Relaxed structures from a DFT study of interstitial Mo in Al2O3 (R-3c)

They can include metastable forms and reference structures, such as a clean host or a free molecule. Learned potentials proposed many of the starting structures, and made any amorphous part.

A periodic cell (Al76MoO114, charge +1, net moment 1 μB), relaxed in DD-r2SCAN (32.2% exact exchange):
191
Lattice="4.7188 10.8976 -4.2966 7.0782 -9.5354 -4.2966 -11.797 -1.3622 -4.2966" pbc="T T T"
O -0.722 -1.477 -11.812
O 1.645 0.105 -11.811
O -0.92 1.352 -11.788
Al 0.007 -0.022 -10.979
Al -0.003 -2.728 -10.5
Al -2.375 1.346 -10.5
Al 2.381 1.358 -10.5
O -1.633 -5.334 -9.663
O -3.805 -4.09 -9.673
O 0.903 -4.082 -9.662
O -1.638 -2.835 -9.665
O 3.078 -2.83 -9.67
O -3.995 -1.252 -9.669
O 0.722 -1.254 -9.667
O 5.438 -1.244 -9.671
O -1.445 -0.006 -9.664
O 3.275 0 -9.666
O -3.998 1.249 -9.666
O 0.729 1.242 -9.691
O 5.44 1.253 -9.671
O -1.649 2.836 -9.693
O 3.089 2.84 -9.669
O -3.809 4.086 -9.669
O 0.919 4.097 -9.695
O -1.646 5.343 -9.671
Al -0.001 2.725 -8.982
Al -4.72 -5.432 -8.823
Al 0 -5.449 -8.828
Al -2.363 -1.366 -8.832
Al 2.362 -1.361 -8.832
Al 7.073 -1.321 -8.834
Al -4.722 2.72 -8.832
Al 4.724 2.723 -8.833
Al -2.36 6.818 -8.835
Al -2.357 -4.083 -8.354
Al 2.324 -4.071 -8.353
Al -4.719 0 -8.358
Al 0 -0.018 -8.363
Al 4.719 0 -8.359
Al 9.441 -0.005 -8.351
Al -2.382 4.099 -8.37
Al 2.38 4.101 -8.37
Al -4.719 8.166 -8.35
Al -4.719 -8.174 -8.203
O -0.745 1.481 -7.569
O 1.466 2.705 -7.575
O -0.713 4.016 -7.582
O -0.911 -9.535 -7.517
O -3.071 -8.285 -7.493
O -5.448 -6.692 -7.495
O -0.722 -6.699 -7.52
O -3.275 -5.443 -7.522
O 1.439 -5.448 -7.516
O -5.442 -4.195 -7.519
O -0.725 -4.198 -7.516
O 3.956 -4.172 -7.517
O -3.082 -2.615 -7.521
O 1.625 -2.608 -7.518
O 6.349 -2.576 -7.522
O -5.623 -1.368 -7.524
O -0.915 -1.36 -7.513
O 3.802 -1.36 -7.521
O 8.525 -1.359 -7.516
O -3.086 -0.115 -7.522
O 1.639 -0.114 -7.529
O 6.355 -0.097 -7.523
O -5.44 1.472 -7.521
O 4.004 1.47 -7.525
O 8.713 1.469 -7.515
O -3.279 2.724 -7.532
O 6.164 2.725 -7.52
O -5.433 3.981 -7.519
O 3.996 3.975 -7.516
O 8.707 3.97 -7.517
O -7.799 5.561 -7.516
O -3.083 5.562 -7.517
O 1.638 5.569 -7.537
O -5.634 6.81 -7.514
O -0.919 6.827 -7.529
O -3.085 8.065 -7.52
Al -7.101 -6.807 -6.686
Al -2.345 -6.795 -6.686
Al 2.349 -6.809 -6.677
Al -4.716 -2.722 -6.685
Al -0.006 -2.73 -6.68
Al 4.716 -2.712 -6.681
Al 9.441 -2.72 -6.68
Al 2.39 1.336 -6.691
Al -7.068 1.359 -6.681
Al -2.394 1.35 -6.69
Al 7.074 1.363 -6.682
Al 4.725 5.445 -6.679
Al -4.722 5.455 -6.681
Al 0.005 5.504 -6.699
Al -2.358 9.534 -6.684
Al 0.008 2.758 -6.535
Al 2.352 -9.532 -6.21
Al -4.727 -5.427 -6.207
Al 0.003 -5.45 -6.207
Al 4.688 -5.424 -6.198
Al -7.076 -1.368 -6.209
Al -2.363 -1.367 -6.209
Al 2.361 -1.375 -6.208
Al 7.084 -1.357 -6.21
Al -9.404 2.736 -6.199
Al -4.73 2.727 -6.209
Al 4.728 2.722 -6.212
Al -2.368 6.825 -6.214
Al 2.37 6.819 -6.21
Al 7.076 6.812 -6.206
O 3.081 -8.062 -5.373
O 0.913 -6.812 -5.369
O -1.636 -5.556 -5.374
O 3.073 -5.557 -5.364
O -8.713 -3.979 -5.369
O -3.998 -3.973 -5.373
O 0.722 -3.99 -5.366
O 5.438 -3.973 -5.36
O -6.164 -2.724 -5.376
O -1.448 -2.728 -5.373
O 3.275 -2.727 -5.368
O -8.715 -1.476 -5.372
O -3.999 -1.475 -5.373
O 0.729 -1.511 -5.367
O 5.452 -1.479 -5.371
O -6.365 0.106 -5.371
O -1.642 0.117 -5.375
O 3.121 0.085 -5.372
O 0.963 1.212 -5.404
O -3.844 1.341 -5.372
O -8.519 1.362 -5.357
O 5.638 1.361 -5.373
O -6.358 2.614 -5.368
O -1.786 2.64 -5.417
O 3.082 2.599 -5.383
O -4.028 4.211 -5.371
O 5.445 4.195 -5.373
O 0.82 4.326 -5.434
O -1.439 5.463 -5.387
O 3.299 5.468 -5.371
O 5.451 6.703 -5.365
O 0.722 6.755 -5.378
O 3.082 8.283 -5.366
O 0.913 9.549 -5.371
O 5.611 -6.792 -5.314
O 7.822 -5.568 -5.32
Al 4.697 -8.188 -4.519
Al -2.363 -4.082 -4.538
Al 2.358 -4.087 -4.53
Al -0.014 -0.096 -4.521
Al -9.416 -0.013 -4.52
Al -4.746 -0.018 -4.537
Al 4.753 -0.016 -4.537
Al 2.436 4.106 -4.542
Al -2.425 4.154 -4.537
Al 4.717 8.166 -4.527
Mo 0 2.724 -4.296
Al 2.354 -6.81 -4.056
Al 0.004 -2.766 -4.056
Al -4.718 -2.718 -4.066
Al 4.715 -2.726 -4.057
Al -2.437 1.342 -4.051
Al 2.424 1.294 -4.056
Al -7.076 1.366 -4.057
Al 0.013 5.544 -4.071
Al 4.745 5.466 -4.056
O 1.637 -5.34 -3.218
O -0.914 -4.101 -3.222
O 3.802 -4.087 -3.223
O -3.083 -2.835 -3.226
O 1.64 -2.843 -3.219
O -5.452 -1.255 -3.227
O -0.723 -1.307 -3.215
O 4 -1.257 -3.22
O -3.3 -0.019 -3.222
O 1.438 -0.014 -3.206
O -0.821 1.123 -3.159
O 4.027 1.238 -3.221
O -5.446 1.254 -3.22
O -3.083 2.85 -3.21
O 1.786 2.809 -3.175
O 3.843 4.107 -3.22
O -0.964 4.236 -3.188
O 1.641 5.332 -3.218
Al -2.371 -1.371 -2.383
Al 2.367 -1.376 -2.379
Al -0.009 2.69 -2.057
Al -0.006 -0.055 -1.893
O 0.918 -1.379 -1.063
O -1.639 -0.121 -1.055
O 0.712 1.432 -1.011

A periodic cell (Al76MoO114), relaxed in DD-r2SCAN (32.2% exact exchange):
191
Lattice="4.7188 10.8976 -4.2966 7.0782 -9.5354 -4.2966 -11.797 -1.3622 -4.2966" pbc="T T T"
O -0.731 -1.473 -11.81
O 1.629 0.114 -11.806
O -0.914 1.351 -11.82
Al -0.005 -0.002 -10.976
Al -0.006 -2.722 -10.504
Al -2.366 1.329 -10.502
Al 2.357 1.357 -10.504
O -1.629 -5.339 -9.673
O -3.787 -4.092 -9.689
O 0.911 -4.086 -9.664
O -1.632 -2.836 -9.665
O -3.995 -1.257 -9.664
O 0.721 -1.252 -9.665
O -1.444 -0.017 -9.666
O 3.275 0.004 -9.666
O -4.003 1.243 -9.666
O 0.725 1.245 -9.665
O 5.444 1.253 -9.664
O -1.638 2.765 -9.66
O 3.092 2.823 -9.673
O -3.803 4.07 -9.651
O 0.942 4.064 -9.67
O 3.072 -2.834 -9.644
O 5.446 -1.244 -9.644
O -1.524 5.164 -9.604
Al -4.679 -5.462 -8.832
Al -0.002 -5.45 -8.831
Al -2.356 -1.368 -8.826
Al 7.096 -1.358 -8.831
Al 2.346 -1.349 -8.831
Al -4.726 2.718 -8.829
Al 0.003 2.715 -8.833
Al 4.718 2.726 -8.831
Al -2.36 6.811 -8.541
Al -4.717 -8.183 -8.356
Al -2.35 -4.088 -8.352
Al 2.341 -4.092 -8.354
Al -4.712 0.006 -8.356
Al -0.002 0.001 -8.355
Al 4.723 0.018 -8.354
Al 9.439 0.001 -8.355
Al -2.351 4.044 -8.353
Al 2.356 4.08 -8.36
Al -4.76 8.186 -8.353
O -5.234 -4.186 -7.582
O -0.909 -9.537 -7.521
O -3.078 -8.294 -7.52
O -5.427 -6.707 -7.535
O -0.708 -6.707 -7.519
O -3.214 -5.484 -7.525
O 1.444 -5.45 -7.52
O -0.716 -4.199 -7.521
O 3.99 -4.205 -7.542
O -3.049 -2.601 -7.516
O 1.634 -2.61 -7.52
O 6.364 -2.615 -7.542
O -0.899 -1.359 -7.513
O 3.8 -1.354 -7.542
O 8.526 -1.364 -7.522
O -5.635 -1.346 -7.535
O -3.073 -0.105 -7.524
O 1.636 -0.108 -7.522
O 6.36 -0.111 -7.52
O -5.436 1.481 -7.52
O -0.719 1.465 -7.513
O 3.995 1.474 -7.52
O 8.71 1.458 -7.513
O -3.273 2.716 -7.51
O 1.447 2.719 -7.521
O 6.159 2.719 -7.521
O 8.709 3.94 -7.516
O -5.443 3.981 -7.521
O -0.719 3.958 -7.497
O 3.983 3.966 -7.519
O -3.072 5.536 -7.467
O -7.806 5.56 -7.521
O 1.632 5.555 -7.521
O -5.651 6.816 -7.497
O -0.899 6.831 -7.467
O -3.108 8.065 -7.467
Al 4.718 -2.725 -6.809
Al -7.06 -6.863 -6.682
Al -2.335 -6.833 -6.683
Al 2.354 -6.815 -6.682
Al -4.683 -2.683 -6.682
Al 0.003 -2.729 -6.682
Al 9.443 -2.728 -6.682
Al -7.072 1.395 -6.683
Al -2.356 1.359 -6.68
Al 2.359 1.368 -6.682
Al 7.072 1.361 -6.682
Al -4.738 5.445 -6.675
Al 0.012 5.434 -6.675
Al 4.687 5.438 -6.683
Al -2.354 9.553 -6.675
Mo -7.078 -4.087 -6.445
Al 2.364 -9.532 -6.207
Al -4.665 -5.459 -6.207
Al -0.001 -5.454 -6.209
Al 4.712 -5.467 -6.214
Al -2.328 -1.351 -6.206
Al 7.096 -1.359 -6.214
Al -7.097 -1.31 -6.207
Al 2.347 -1.348 -6.214
Al -9.433 2.726 -6.209
Al -4.714 2.725 -6.207
Al 0 2.718 -6.207
Al 4.714 2.727 -6.209
Al 2.356 6.815 -6.207
Al 7.042 6.769 -6.207
Al -2.36 6.811 -6.08
O 3.078 -8.067 -5.368
O 0.909 -6.818 -5.376
O 5.627 -6.81 -5.368
O -1.628 -5.565 -5.365
O 3.068 -5.573 -5.392
O 7.807 -5.563 -5.379
O -3.984 -3.966 -5.354
O 0.716 -3.981 -5.379
O 5.466 -3.979 -5.422
O -1.435 -2.726 -5.369
O 3.258 -2.745 -5.422
O -8.73 -1.467 -5.354
O 0.726 -1.469 -5.368
O -3.936 -1.439 -5.364
O 5.431 -1.45 -5.422
O -6.351 0.146 -5.373
O -1.624 0.12 -5.37
O 3.077 0.128 -5.392
O -8.524 1.372 -5.365
O -3.8 1.367 -5.368
O 0.912 1.367 -5.368
O 5.632 1.37 -5.379
O -6.351 2.629 -5.376
O -1.636 2.612 -5.369
O 3.078 2.621 -5.376
O -4.001 4.197 -5.369
O 0.723 4.194 -5.367
O 5.432 4.191 -5.365
O 3.258 5.445 -5.376
O 0.724 6.696 -5.369
O 5.407 6.687 -5.373
O 3.075 8.285 -5.368
O 0.914 9.536 -5.369
O -8.923 -3.987 -5.308
O -6.07 -2.539 -5.307
O -1.442 5.44 -5.347
Al 4.711 -8.174 -4.529
Al -2.351 -4.09 -4.533
Al 2.327 -4.115 -4.536
Al -9.44 0.009 -4.533
Al -4.713 0.008 -4.537
Al 0.002 0.006 -4.529
Al 4.709 0.042 -4.536
Al -2.365 4.068 -4.535
Al 2.361 4.085 -4.534
Al 4.708 8.175 -4.537
Al 4.718 -2.725 -4.348
Al 2.353 -6.819 -4.056
Al -4.687 -2.696 -4.057
Al -0.01 -2.722 -4.06
Al -7.072 1.363 -4.064
Al -2.36 1.36 -4.058
Al 2.355 1.371 -4.056
Al 0.013 5.435 -4.058
Al 4.714 5.454 -4.064
O 3.71 -4.272 -3.285
O 3.882 -1.078 -3.285
O 1.576 -5.373 -3.229
O -0.925 -4.086 -3.223
O -3.076 -2.831 -3.213
O 1.623 -2.845 -3.238
O -5.428 -1.239 -3.2
O -0.732 -1.247 -3.227
O -3.27 0.007 -3.217
O 1.416 0.022 -3.219
O -5.439 1.255 -3.224
O -0.734 1.263 -3.216
O 3.996 1.321 -3.229
O -3.085 2.833 -3.225
O 1.634 2.841 -3.224
O -0.917 4.082 -3.223
O 3.802 4.103 -3.223
O 1.638 5.338 -3.224
Al -2.359 -1.357 -2.383
Al 2.305 -1.353 -2.385
Al 0.002 2.729 -2.385
Al -0.026 0.022 -1.909
O 0.854 -1.327 -1.067
O -1.652 -0.104 -1.073
O 0.718 1.482 -1.073

A periodic cell (Al76MoO114, charge +2, net moment 2 μB), relaxed in r2SCAN:
191
Lattice="4.7594 10.9914 -4.332 7.1392 -9.6175 -4.332 -11.8986 -1.3739 -4.332" pbc="T T T"
O -0.732 -1.49 -11.913
O 1.648 0.076 -11.91
O -0.95 1.349 -11.911
Al -0.014 -0.011 -11.066
Al 0.013 -2.737 -10.594
Al 2.381 1.321 -10.566
Al -2.39 1.377 -10.589
O -1.561 -5.306 -9.762
O -3.823 -4.116 -9.757
O -4.032 1.262 -9.752
O 5.486 1.26 -9.753
O -1.652 2.862 -9.753
O 0.949 -4.097 -9.749
O 3.118 -2.856 -9.74
O -1.649 -2.824 -9.749
O -4.031 -1.258 -9.75
O 0.731 -1.258 -9.746
O 5.489 -1.264 -9.746
O -1.455 0.013 -9.749
O 3.306 -0.015 -9.739
O 0.731 1.266 -9.744
O 3.097 2.825 -9.69
O -3.84 4.121 -9.746
O 0.898 4.148 -9.69
O -1.666 5.387 -9.739
Al 0.12 -5.46 -8.905
Al -4.851 -5.41 -8.905
Al 2.38 -1.379 -8.898
Al 7.137 -1.367 -8.911
Al -2.383 -1.329 -8.91
Al -4.753 2.746 -8.911
Al -0.025 2.734 -8.89
Al 4.782 2.733 -8.89
Al -2.384 6.871 -8.898
Mo -2.38 -6.87 -8.664
Al -4.88 -8.28 -8.422
Al 2.417 -4.097 -8.417
Al -2.351 -4 -8.422
Al -4.756 -0.002 -8.429
Al 0.005 -0.005 -8.418
Al 4.761 -0.007 -8.416
Al 9.518 0.004 -8.429
Al -2.387 4.123 -8.416
Al -4.757 8.198 -8.417
Al 2.379 4.122 -8.24
O -0.937 -9.624 -7.57
O -3.2 -8.433 -7.565
O -0.617 -6.798 -7.565
O -5.487 -6.742 -7.57
O 1.489 -5.48 -7.578
O -3.324 -5.378 -7.565
O -5.518 -4.214 -7.578
O -0.716 -4.243 -7.57
O 4.043 -4.23 -7.578
O -3.117 -2.6 -7.579
O 1.655 -2.635 -7.577
O 6.412 -2.635 -7.575
O -5.685 -1.37 -7.581
O -0.921 -1.374 -7.583
O 3.837 -1.373 -7.575
O 8.592 -1.36 -7.588
O -3.107 -0.101 -7.587
O 1.652 -0.115 -7.582
O 6.409 -0.11 -7.582
O -5.474 1.482 -7.588
O -0.729 1.482 -7.581
O 4.038 1.482 -7.58
O 8.78 1.481 -7.587
O -3.3 2.748 -7.582
O 1.451 2.735 -7.553
O 6.22 2.749 -7.581
O -5.488 4.007 -7.575
O -0.736 4.004 -7.58
O 4.044 4.011 -7.553
O 8.788 4.011 -7.583
O -7.871 5.603 -7.583
O -3.108 5.607 -7.575
O 1.643 5.619 -7.553
O -5.685 6.856 -7.578
O -0.926 6.869 -7.582
O -3.109 8.127 -7.577
Al 9.516 -2.695 -6.761
Al -7.093 1.349 -6.761
Al -7.156 -6.869 -6.732
Al 2.395 -6.876 -6.734
Al -4.763 -2.731 -6.734
Al 0.009 -2.735 -6.732
Al 4.757 -2.738 -6.738
Al 2.388 1.349 -6.742
Al -2.383 1.372 -6.743
Al 7.141 1.372 -6.743
Al -4.751 5.492 -6.738
Al -0.026 5.5 -6.742
Al 4.776 5.515 -6.742
Al -2.373 9.603 -6.732
Al -2.38 -6.87 -6.368
Al 2.381 -9.628 -6.257
Al 4.743 -5.49 -6.262
Al -7.137 -1.391 -6.262
Al -2.373 -1.368 -6.257
Al 2.379 -1.377 -6.252
Al 7.132 -1.359 -6.264
Al -4.744 2.746 -6.264
Al -0.017 2.728 -6.253
Al 4.785 2.743 -6.253
Al -2.383 6.871 -6.252
Al 2.37 6.894 -6.253
Al 7.141 6.871 -6.252
Al -4.807 -5.472 -6.234
Al 0.044 -5.468 -6.234
O 3.095 -8.136 -5.417
O 0.917 -6.87 -5.412
O 5.649 -6.886 -5.417
O -1.616 -5.6 -5.358
O 3.103 -5.608 -5.414
O 7.755 -5.568 -5.43
O -8.792 -4.021 -5.408
O -4.029 -4.014 -5.412
O 0.738 -4 -5.407
O 5.453 -3.999 -5.417
O -6.215 -2.752 -5.414
O -1.456 -2.749 -5.421
O 3.293 -2.741 -5.408
O -8.783 -1.522 -5.416
O -4.021 -1.495 -5.417
O 0.729 -1.484 -5.414
O 5.488 -1.484 -5.412
O -6.381 0.092 -5.417
O -1.651 0.112 -5.42
O 3.111 0.109 -5.414
O -8.575 1.256 -5.43
O -3.834 1.371 -5.418
O 0.923 1.365 -5.415
O 5.684 1.374 -5.413
O -6.413 2.62 -5.425
O -1.653 2.633 -5.413
O 3.115 2.625 -5.442
O -4.03 4.232 -5.412
O 0.715 4.232 -5.442
O 5.495 4.239 -5.415
O -1.461 5.494 -5.414
O 3.308 5.508 -5.442
O 0.72 6.761 -5.415
O 5.488 6.761 -5.414
O 3.106 8.358 -5.413
O 0.922 9.616 -5.42
Al 2.379 4.122 -4.755
Al 4.721 -8.269 -4.578
Al -2.379 -4.094 -4.558
Al 2.383 -4.119 -4.566
Al -9.548 -0.122 -4.573
Al -4.719 -0.021 -4.578
Al -0.006 -0.005 -4.579
Al 4.766 0.002 -4.577
Al -2.382 4.115 -4.577
Al 4.754 8.248 -4.577
Al 2.381 -6.863 -4.086
Al -4.767 -2.75 -4.086
Al 0.005 -2.743 -4.084
Al 4.718 -2.728 -4.085
Al -7.048 1.287 -4.09
Al 2.378 1.346 -4.105
Al -2.384 1.371 -4.097
Al -0.024 5.51 -4.105
Al 4.783 5.509 -4.105
O 1.652 -5.381 -3.25
O -5.49 -1.264 -3.251
O -3.294 -0.007 -3.255
O -0.739 1.251 -3.256
O 4.028 1.266 -3.251
O 1.615 2.852 -3.305
O -0.918 4.122 -3.251
O 3.861 4.095 -3.305
O 1.662 5.418 -3.305
O -0.924 -4.113 -3.248
O 3.833 -4.119 -3.245
O -3.112 -2.858 -3.249
O 1.65 -2.86 -3.243
O -0.73 -1.264 -3.25
O 4.02 -1.253 -3.246
O 1.455 0.001 -3.243
O -5.454 1.25 -3.247
O -3.104 2.859 -3.249
Al -2.38 -1.371 -2.411
Al 2.372 -1.381 -2.406
Al -0.045 2.719 -2.429
Al 2.379 4.122 -2.295
Al -0.01 -0.014 -1.932
O 0.92 -1.374 -1.08
O -1.656 -0.114 -1.086
O 0.715 1.495 -1.093

A periodic cell (Al76MoO114, charge +1, net moment 1 μB), relaxed in r2SCAN:
191
Lattice="4.7594 10.9914 -4.332 7.1392 -9.6175 -4.332 -11.8986 -1.3739 -4.332" pbc="T T T"
O -0.728 -1.489 -11.909
O 1.659 0.106 -11.908
O -0.928 1.363 -11.885
Al 0.008 -0.022 -11.07
Al -0.003 -2.751 -10.584
Al -2.395 1.357 -10.584
Al 2.402 1.37 -10.585
O -3.837 -4.124 -9.752
O 5.484 -1.253 -9.751
O 0.735 1.253 -9.771
O 5.487 1.264 -9.751
O -1.663 2.86 -9.772
O 0.927 4.132 -9.774
O -1.66 5.389 -9.751
O -1.647 -5.38 -9.742
O 0.91 -4.116 -9.741
O -1.652 -2.859 -9.744
O 3.103 -2.853 -9.749
O -4.029 -1.262 -9.75
O 0.728 -1.264 -9.745
O -1.457 -0.005 -9.743
O 3.303 0.001 -9.745
O -4.032 1.26 -9.746
O 3.115 2.865 -9.749
O -3.841 4.121 -9.748
Al -0.001 2.748 -9.062
Al -4.76 -5.478 -8.899
Al -0.001 -5.496 -8.902
Al -2.383 -1.378 -8.907
Al 2.383 -1.372 -8.906
Al 7.134 -1.331 -8.909
Al -4.762 2.743 -8.906
Al 4.764 2.746 -8.909
Al -2.38 6.877 -8.911
Al -2.377 -4.119 -8.421
Al 2.343 -4.106 -8.419
Al -4.76 -0.001 -8.425
Al 0 -0.018 -8.429
Al 4.76 0 -8.427
Al 9.523 -0.005 -8.419
Al -2.403 4.135 -8.435
Al 2.401 4.137 -8.436
Al -4.76 8.236 -8.416
Al -4.759 -8.244 -8.265
O -0.92 -9.617 -7.579
O -3.097 -8.356 -7.555
O -0.728 -6.756 -7.582
O -5.496 -6.749 -7.557
O -3.304 -5.491 -7.584
O 1.45 -5.494 -7.578
O -5.489 -4.233 -7.582
O -0.731 -4.234 -7.577
O 3.988 -4.206 -7.579
O -3.108 -2.637 -7.583
O 1.639 -2.629 -7.579
O 6.404 -2.597 -7.584
O -5.671 -1.38 -7.586
O -0.923 -1.372 -7.575
O 3.835 -1.371 -7.583
O 8.599 -1.369 -7.578
O -3.113 -0.117 -7.585
O 1.653 -0.113 -7.589
O 6.41 -0.098 -7.586
O -5.486 1.485 -7.583
O -0.751 1.493 -7.629
O 4.039 1.482 -7.588
O 8.789 1.482 -7.577
O -3.305 2.747 -7.592
O 1.481 2.729 -7.635
O 6.218 2.748 -7.582
O -5.478 4.015 -7.58
O 4.032 4.009 -7.579
O 8.783 4.004 -7.579
O -0.72 4.052 -7.642
O -7.866 5.61 -7.577
O -3.11 5.611 -7.58
O 1.651 5.616 -7.597
O -5.683 6.869 -7.574
O -0.927 6.888 -7.593
O -3.111 8.135 -7.582
Al 0.003 5.554 -6.755
Al -7.162 -6.866 -6.742
Al -2.365 -6.853 -6.743
Al 2.367 -6.867 -6.733
Al -0.007 -2.753 -6.736
Al -4.757 -2.745 -6.743
Al 4.757 -2.735 -6.739
Al 9.523 -2.742 -6.737
Al 2.413 1.349 -6.746
Al -7.129 1.371 -6.738
Al -2.415 1.36 -6.745
Al 7.136 1.374 -6.74
Al -4.762 5.502 -6.737
Al 4.766 5.491 -6.736
Al -2.378 9.617 -6.741
Al 0.009 2.784 -6.592
Al 2.372 -9.613 -6.26
Al -4.768 -5.474 -6.257
Al 0.002 -5.496 -6.255
Al -7.137 -1.38 -6.258
Al -2.385 -1.38 -6.259
Al 2.381 -1.388 -6.256
Al 7.145 -1.369 -6.259
Al 4.771 2.745 -6.262
Al -9.485 2.762 -6.251
Al -4.771 2.751 -6.257
Al -2.39 6.886 -6.264
Al 2.391 6.878 -6.258
Al 7.136 6.87 -6.254
Al 4.725 -5.471 -6.25
O 0.827 4.372 -5.468
O 3.106 -8.131 -5.416
O 0.92 -6.87 -5.413
O 5.657 -6.852 -5.36
O -1.651 -5.604 -5.418
O 3.099 -5.604 -5.407
O 7.89 -5.615 -5.367
O -8.788 -4.013 -5.413
O -4.032 -4.007 -5.418
O 0.728 -4.024 -5.409
O 5.485 -4.009 -5.407
O -1.461 -2.753 -5.418
O 3.303 -2.751 -5.412
O -6.217 -2.747 -5.421
O -8.789 -1.49 -5.415
O -4.034 -1.489 -5.418
O 0.734 -1.526 -5.411
O 5.499 -1.493 -5.416
O -6.421 0.107 -5.415
O -1.658 0.115 -5.422
O 3.15 0.084 -5.416
O 0.978 1.217 -5.435
O -8.594 1.374 -5.403
O -3.879 1.352 -5.417
O 5.688 1.372 -5.417
O -6.413 2.637 -5.412
O 3.113 2.62 -5.431
O -1.81 2.659 -5.449
O -4.064 4.248 -5.415
O 5.493 4.231 -5.417
O -1.453 5.514 -5.436
O 3.329 5.514 -5.415
O 0.728 6.816 -5.422
O 5.498 6.76 -5.409
O 3.109 8.355 -5.41
O 0.922 9.632 -5.416
Al 4.737 -8.259 -4.559
Al -2.385 -4.117 -4.577
Al 2.379 -4.122 -4.569
Al -0.018 -0.099 -4.56
Al -9.497 -0.014 -4.56
Al -4.787 -0.018 -4.577
Al 4.795 -0.017 -4.576
Al 2.46 4.138 -4.582
Al -2.445 4.195 -4.577
Al 4.758 8.236 -4.565
Mo -0.001 2.748 -4.332
Al 2.374 -6.868 -4.087
Al 0.005 -2.791 -4.086
Al 4.756 -2.75 -4.089
Al -4.759 -2.741 -4.098
Al 2.444 1.301 -4.087
Al -7.138 1.379 -4.089
Al -2.461 1.357 -4.081
Al 4.786 5.513 -4.087
Al 0.017 5.594 -4.103
O -3.11 -2.859 -3.254
O -5.499 -1.265 -3.255
O 1.652 -5.387 -3.244
O -0.923 -4.137 -3.248
O 3.835 -4.123 -3.25
O 1.654 -2.869 -3.244
O -0.729 -1.321 -3.241
O 4.035 -1.269 -3.246
O -3.33 -0.019 -3.248
O 1.453 -0.019 -3.228
O -0.828 1.123 -3.196
O 4.063 1.247 -3.248
O -5.494 1.265 -3.246
O 1.81 2.836 -3.214
O -3.114 2.876 -3.232
O 3.878 4.143 -3.246
O -0.979 4.278 -3.228
O 1.657 5.38 -3.241
Al -2.392 -1.382 -2.405
Al 2.389 -1.39 -2.399
Al -0.01 2.711 -2.071
Al -0.004 -0.059 -1.909
O 0.926 -1.392 -1.07
O -1.652 -0.121 -1.066
O 0.719 1.443 -1.021
